Relaxed structures from a DFT study of interstitial B at the Σ9 (221)[1-10] symmetric tilt grain boundary in fluorite CoSi2

They can include metastable forms and reference structures, such as a clean host or a free molecule. Learned potentials proposed many of the starting structures, and made any amorphous part.

A bicrystal and its third vector (84 Co and 168 Si atoms), relaxed in r2SCAN:
252
Lattice="11.276 0 0 0 11.276 0 0 0 24.9984" pbc="T T T"
Si 0.94 6.17 0.24
Si 4.698 6.17 0.24
Si 8.457 6.17 0.24
Co 2.819 4.995 0.594
Co 6.578 4.995 0.594
Co 10.336 4.995 0.594
Si 0.94 3.661 0.814
Si 4.698 3.661 0.814
Si 8.457 3.661 0.814
Si 2.819 9.249 1.076
Si 6.578 9.249 1.076
Si 10.336 9.249 1.076
Co 0.94 8.102 1.358
Co 4.698 8.102 1.358
Co 8.457 8.102 1.358
Si 2.819 6.865 1.879
Si 6.578 6.865 1.879
Si 10.336 6.865 1.879
Si 0.94 1.268 1.998
Si 4.698 1.268 1.998
Si 8.457 1.268 1.998
Co 2.819 0.005 2.111
Co 6.578 0.005 2.111
Co 10.336 0.005 2.111
Si 2.819 4.388 2.745
Si 6.578 4.388 2.745
Si 10.336 4.388 2.745
Si 0.94 9.987 2.723
Si 4.698 9.987 2.723
Si 8.457 9.987 2.723
Co 0.94 3.141 3.111
Co 4.698 3.141 3.111
Co 8.457 3.141 3.111
Si 2.819 1.876 3.581
Si 6.578 1.876 3.581
Si 10.336 1.876 3.581
Si 0.94 7.501 3.617
Si 4.698 7.501 3.617
Si 8.457 7.501 3.617
Co 2.819 6.269 4.075
Co 6.578 6.269 4.075
Co 10.336 6.269 4.075
Si 2.819 10.662 4.418
Si 6.578 10.662 4.418
Si 10.336 10.662 4.418
Si 0.94 5.006 4.507
Si 4.698 5.006 4.507
Si 8.457 5.006 4.507
Co 0.94 9.413 4.889
Co 4.698 9.413 4.889
Co 8.457 9.413 4.889
Si 0.94 2.525 5.358
Si 4.698 2.525 5.358
Si 8.457 2.525 5.358
Si 2.819 8.151 5.394
Si 6.578 8.151 5.394
Si 10.336 8.151 5.394
Co 2.819 1.26 5.769
Co 6.578 1.26 5.769
Co 10.336 1.26 5.769
Si 0.94 0.004 6.231
Si 4.698 0.004 6.231
Si 8.457 0.004 6.231
Si 2.819 5.634 6.269
Si 6.578 5.634 6.269
Si 10.336 5.634 6.269
Co 0.94 4.378 6.73
Co 4.698 4.378 6.73
Co 8.457 4.378 6.73
Si 2.819 3.113 7.141
Si 6.578 3.113 7.141
Si 10.336 3.113 7.141
Si 0.94 8.763 7.105
Si 4.698 8.763 7.105
Si 8.457 8.763 7.105
Co 2.819 7.501 7.61
Co 6.578 7.501 7.61
Co 10.336 7.501 7.61
Si 2.819 0.632 7.992
Si 6.578 0.632 7.992
Si 10.336 0.632 7.992
Si 0.94 6.252 8.081
Si 4.698 6.252 8.081
Si 8.457 6.252 8.081
Co 0.94 10.645 8.424
Co 4.698 10.645 8.424
Co 8.457 10.645 8.424
Si 0.94 3.762 8.918
Si 4.698 3.762 8.918
Si 8.457 3.762 8.918
Si 2.819 9.413 8.882
Si 6.578 9.413 8.882
Si 10.336 9.413 8.882
Co 2.819 2.497 9.389
Co 6.578 2.497 9.389
Co 10.336 2.497 9.389
Si 0.94 1.25 9.754
Si 4.698 1.25 9.754
Si 8.457 1.25 9.754
Si 2.819 6.927 9.776
Si 6.578 6.927 9.776
Si 10.336 6.927 9.776
Co 0.94 5.633 10.388
Co 4.698 5.633 10.388
Co 8.457 5.633 10.388
Si 2.819 4.37 10.501
Si 6.578 4.37 10.501
Si 10.336 4.37 10.501
Si 0.94 10.049 10.621
Si 4.698 10.049 10.621
Si 8.457 10.049 10.621
Co 2.819 8.812 11.141
Co 6.578 8.812 11.141
Co 10.336 8.812 11.141
Si 0.94 7.665 11.423
Si 4.698 7.665 11.423
Si 8.457 7.665 11.423
Si 2.819 1.977 11.685
Si 6.578 1.977 11.685
Si 10.336 1.977 11.685
Co 0.94 0.643 11.905
Co 4.698 0.643 11.905
Co 8.457 0.643 11.905
Si 2.819 10.744 12.259
Si 6.578 10.744 12.259
Si 10.336 10.744 12.259
Si 2.819 5.106 12.739
Si 6.578 5.106 12.739
Si 10.336 5.106 12.739
Co 0.94 6.281 13.093
Co 4.698 6.281 13.093
Co 8.457 6.281 13.093
Si 2.819 7.615 13.313
Si 6.578 7.615 13.313
Si 10.336 7.615 13.313
Si 0.94 2.027 13.575
Si 4.698 2.027 13.575
Si 8.457 2.027 13.575
Co 2.819 3.174 13.857
Co 6.578 3.174 13.857
Co 10.336 3.174 13.857
Si 0.94 4.411 14.378
Si 4.698 4.411 14.378
Si 8.457 4.411 14.378
Si 2.819 10.008 14.497
Si 6.578 10.008 14.497
Si 10.336 10.008 14.497
Co 0.94 11.271 14.61
Co 4.698 11.271 14.61
Co 8.457 11.271 14.61
Si 2.819 1.289 15.223
Si 6.578 1.289 15.223
Si 10.336 1.289 15.223
Si 0.94 6.888 15.245
Si 4.698 6.888 15.245
Si 8.457 6.888 15.245
Co 2.819 8.135 15.61
Co 6.578 8.135 15.61
Co 10.336 8.135 15.61
Si 2.819 3.775 16.116
Si 6.578 3.775 16.116
Si 10.336 3.775 16.116
Si 0.94 9.4 16.08
Si 4.698 9.4 16.08
Si 8.457 9.4 16.08
Co 0.94 5.007 16.574
Co 4.698 5.007 16.574
Co 8.457 5.007 16.574
Si 0.94 0.614 16.917
Si 4.698 0.614 16.917
Si 8.457 0.614 16.917
Si 2.819 6.27 17.006
Si 6.578 6.27 17.006
Si 10.336 6.27 17.006
Co 2.819 1.863 17.389
Co 6.578 1.863 17.389
Co 10.336 1.863 17.389
Si 0.94 3.125 17.894
Si 4.698 3.125 17.894
Si 8.457 3.125 17.894
Si 2.819 8.751 17.857
Si 6.578 8.751 17.857
Si 10.336 8.751 17.857
Co 0.94 10.016 18.269
Co 4.698 10.016 18.269
Co 8.457 10.016 18.269
Si 2.819 11.272 18.73
Si 6.578 11.272 18.73
Si 10.336 11.272 18.73
Si 0.94 5.642 18.768
Si 4.698 5.642 18.768
Si 8.457 5.642 18.768
Co 2.819 6.898 19.229
Co 6.578 6.898 19.229
Co 10.336 6.898 19.229
Si 2.819 2.513 19.604
Si 6.578 2.513 19.604
Si 10.336 2.513 19.604
Si 0.94 8.163 19.64
Si 4.698 8.163 19.64
Si 8.457 8.163 19.64
Co 0.94 3.775 20.109
Co 4.698 3.775 20.109
Co 8.457 3.775 20.109
Si 0.94 10.644 20.491
Si 4.698 10.644 20.491
Si 8.457 10.644 20.491
Si 2.819 5.024 20.58
Si 6.578 5.024 20.58
Si 10.336 5.024 20.58
Co 2.819 0.631 20.923
Co 6.578 0.631 20.923
Co 10.336 0.631 20.923
Si 0.94 1.863 21.381
Si 4.698 1.863 21.381
Si 8.457 1.863 21.381
Si 2.819 7.514 21.418
Si 6.578 7.514 21.418
Si 10.336 7.514 21.418
Co 0.94 8.779 21.888
Co 4.698 8.779 21.888
Co 8.457 8.779 21.888
Si 0.94 4.349 22.275
Si 4.698 4.349 22.275
Si 8.457 4.349 22.275
Si 2.819 10.026 22.253
Si 6.578 10.026 22.253
Si 10.336 10.026 22.253
Co 2.819 5.643 22.888
Co 6.578 5.643 22.888
Co 10.336 5.643 22.888
Si 0.94 6.906 23.001
Si 4.698 6.906 23.001
Si 8.457 6.906 23.001
Si 2.819 1.227 23.12
Si 6.578 1.227 23.12
Si 10.336 1.227 23.12
Co 0.94 2.464 23.64
Co 4.698 2.464 23.64
Co 8.457 2.464 23.64
Si 2.819 3.611 23.922
Si 6.578 3.611 23.922
Si 10.336 3.611 23.922
Si 0.94 9.299 24.185
Si 4.698 9.299 24.185
Si 8.457 9.299 24.185
Co 2.819 10.633 24.404
Co 6.578 10.633 24.404
Co 10.336 10.633 24.404
Si 0.94 0.532 24.759
Si 4.698 0.532 24.759
Si 8.457 0.532 24.759

A bicrystal and its third vector (28 Co and 56 Si atoms), relaxed in r2SCAN:
84
Lattice="3.7587 0 0 0 11.276 0 0 0 25.0064" pbc="T T T"
Si 0.94 6.168 0.241
Co 2.819 4.994 0.594
Si 0.94 3.66 0.814
Si 2.819 9.248 1.077
Co 0.94 8.1 1.358
Si 2.819 6.864 1.878
Si 0.94 1.268 1.998
Co 2.819 0.004 2.113
Si 2.819 4.389 2.745
Si 0.94 9.985 2.723
Co 0.94 3.141 3.111
Si 2.819 1.874 3.581
Si 0.94 7.501 3.617
Co 2.819 6.268 4.076
Si 2.819 10.662 4.419
Si 0.94 5.003 4.509
Co 0.94 9.411 4.89
Si 0.94 2.526 5.358
Si 2.819 8.149 5.398
Co 2.819 1.259 5.771
Si 0.94 0.001 6.234
Si 2.819 5.637 6.269
Co 0.94 4.379 6.732
Si 2.819 3.112 7.145
Si 0.94 8.765 7.106
Co 2.819 7.503 7.614
Si 2.819 0.634 7.994
Si 0.94 6.252 8.084
Co 0.94 10.646 8.428
Si 0.94 3.764 8.922
Si 2.819 9.413 8.887
Co 2.819 2.497 9.392
Si 0.94 1.249 9.758
Si 2.819 6.929 9.78
Co 0.94 5.634 10.39
Si 2.819 4.37 10.506
Si 0.94 10.05 10.626
Co 2.819 8.814 11.146
Si 0.94 7.666 11.426
Si 2.819 1.978 11.69
Co 0.94 0.644 11.909
Si 2.819 10.746 12.262
Si 2.819 5.108 12.744
Co 0.94 6.282 13.097
Si 2.819 7.616 13.317
Si 0.94 2.028 13.581
Co 2.819 3.176 13.861
Si 0.94 4.412 14.381
Si 2.819 10.008 14.501
Co 0.94 11.272 14.617
Si 2.819 1.291 15.226
Si 0.94 6.887 15.248
Co 2.819 8.135 15.614
Si 2.819 3.775 16.12
Si 0.94 9.402 16.084
Co 0.94 5.008 16.579
Si 0.94 0.614 16.922
Si 2.819 6.272 17.012
Co 2.819 1.865 17.393
Si 0.94 3.127 17.901
Si 2.819 8.749 17.862
Co 0.94 10.017 18.274
Si 2.819 11.275 18.737
Si 0.94 5.639 18.772
Co 2.819 6.897 19.235
Si 2.819 2.511 19.609
Si 0.94 8.164 19.648
Co 0.94 3.773 20.117
Si 0.94 10.641 20.497
Si 2.819 5.024 20.588
Co 2.819 0.63 20.931
Si 0.94 1.863 21.39
Si 2.819 7.512 21.425
Co 0.94 8.779 21.896
Si 0.94 4.347 22.283
Si 2.819 10.027 22.262
Co 2.819 5.642 22.893
Si 0.94 6.906 23.009
Si 2.819 1.226 23.129
Co 0.94 2.462 23.649
Si 2.819 3.61 23.929
Si 0.94 9.298 24.193
Co 2.819 10.632 24.412
Si 0.94 0.53 24.766
